Relaxed structures: PtBi2 with Zn on 2 of 8 Pt sites

The cell and atoms relaxed within their starting symmetry. The learned potential PET-MAD chose the sites of any additives.

The crystal (Bi16Pt6Zn2), relaxed in r2SCAN:
{"group": "Pc", "cell": {"a": 6.844, "b": 6.927, "c": 13.586, "beta": 90.25}, "sites": [["Bi", "2a", 0.1258, 0.1925, 0.313], ["Bi", "2a", 0.1445, 0.4386, 0.0684], ["Bi", "2a", 0.3598, 0.0585, 0.565], ["Bi", "2a", 0.3813, 0.29, 0.8152], ["Bi", "2a", 0.6247, 0.2106, 0.1856], ["Bi", "2a", 0.6393, 0.4352, 0.439], ["Bi", "2a", 0.8503, 0.0644, 0.9352], ["Bi", "2a", 0.8723, 0.284, 0.6797], ["Pt", "2a", 0.4955, 0.0816, 0.3711], ["Pt", "2a", 0.5027, 0.4155, 0.6312], ["Pt", "2a", 0.9945, 0.0811, 0.1277], ["Zn", "2a", 0.0094, 0.4305, 0.8691]]}
